Relaxed structures from a DFT study of the aqueous oxidation of the Si-Si bond of SiF3-SiH3 (a cluster model of silicon) by H2O2; 3 further explicit waters, multistep oxidation

They can include metastable forms and fragments. Learned potentials proposed many of the starting structures.

The reactants' complex (3 F, 11 H, 5 O and 2 Si atoms, singlet), relaxed in B3LYP-D4 in a continuum of water:
21
pbc="F F F"
F 1.224 0.391 -1.049
Si 2.105 -0.041 0.223
F 1.764 -1.572 0.562
F 3.575 -0.184 -0.444
Si 2.241 1.451 2.006
O -0.282 0.198 1.301
O -1.023 -0.985 1.647
O -1.912 1.478 -0.344
O -1.023 -2.344 -0.663
O -1.773 -0.337 -2.433
H 3.619 2 2.047
H 1.956 0.714 3.258
H 1.273 2.549 1.788
H -0.919 0.715 0.72
H -0.989 -1.526 0.805
H -2.827 1.535 -0.029
H -1.944 0.877 -1.125
H -0.125 -2.635 -0.883
H -1.25 -1.673 -1.348
H -1.111 -0.085 -3.098
H -2.579 -0.526 -2.941

The products' complex (3 F, 11 H, 5 O and 2 Si atoms, singlet), relaxed in B3LYP-D4 in a continuum of water:
21
pbc="F F F"
F 1.907 -0.652 2.611
Si 0.635 -0.5 1.587
F -0.395 -0.317 2.947
F 1.671 -0.713 0.275
Si -0.723 2.22 1.705
O -0.033 -0.519 -2.902
O 0.239 1.035 1.049
O 0.891 1.424 -1.596
O -0.389 -2.53 -1.482
O -0.224 -1.851 1.092
H -0.219 2.644 3.031
H -0.648 3.362 0.762
H -2.131 1.772 1.815
H -0.897 -0.269 -3.274
H 0.711 1.291 -0.633
H 0.453 2.256 -1.834
H 0.329 0.297 -2.348
H -0.176 -1.372 -2.274
H 0.298 -3.192 -1.66
H -0.99 -2.076 1.642
H -0.31 -2.309 -0.512

An intermediate (3 F, 11 H, 5 O and 2 Si atoms, singlet), relaxed in B3LYP-D4 in a continuum of water:
21
pbc="F F F"
F -0.173 2.444 -0.21
Si -0.9 0.976 -0.154
F 0.204 0.403 -1.371
F -1.881 1.464 1.137
Si -2.682 0.405 -1.565
O 2.813 1.033 -1.582
O 3.459 -0.209 -1.257
O -0.122 -0.13 0.923
O 1.776 -1.668 0.38
O -0.701 -0.519 3.378
H -2.517 1.062 -2.89
H -4.013 0.778 -1.02
H -2.67 -1.067 -1.79
H 1.854 0.808 -1.505
H 3.618 -0.615 -2.13
H -0.393 -0.244 1.908
H -0.573 0.276 3.92
H 1.469 -2.453 -0.103
H 0.664 -0.775 0.658
H 2.399 -1.208 -0.232
H -1.633 -0.761 3.506

An intermediate (3 F, 11 H, 5 O and 2 Si atoms, singlet), relaxed in B3LYP-D4 in a continuum of water:
21
pbc="F F F"
F 2.499 -1.911 0.835
Si 2.038 -0.529 1.547
F 1.045 -0.808 2.805
F 3.404 -0.41 2.498
Si 2.388 1.58 0.575
O 0.418 -0.668 0.394
O -0.33 -1.898 0.488
O -1.374 1.07 0.662
O -1.392 -1.895 -1.928
O -2.654 0.581 -1.705
H 2.414 2.588 1.666
H 1.373 1.967 -0.432
H 3.726 1.534 -0.069
H -0.312 0.073 0.547
H -0.695 -1.964 -0.449
H -1.965 0.866 1.404
H -1.92 0.956 -0.156
H -0.744 -1.871 -2.649
H -1.838 -1.016 -1.95
H -2.456 1.24 -2.39
H -3.623 0.516 -1.693

An intermediate (3 F, 11 H, 5 O and 2 Si atoms, singlet), relaxed in B3LYP-D4 in a continuum of water:
21
pbc="F F F"
F -1.545 -2.881 0.743
Si -0.237 -1.799 0.847
F 0.596 -2.833 1.806
F -1.137 -0.778 1.787
Si -0.162 -1.779 -1.512
O 1.635 -0.239 2.135
O 1.139 -0.638 0.819
O 0.016 1.969 -2.47
O -1.328 2.037 1.505
O 0.729 1.77 -0.001
H -0.019 -3.185 -1.979
H -1.456 -1.261 -2.033
H 0.932 -0.98 -2.12
H 2.494 -0.697 2.163
H 0.943 0.796 0.22
H 0.523 1.351 -3.022
H -0.911 1.704 -2.593
H -1.403 1.102 1.776
H -1.16 2.53 2.324
H 0.44 1.827 -0.981
H -0.088 1.982 0.585
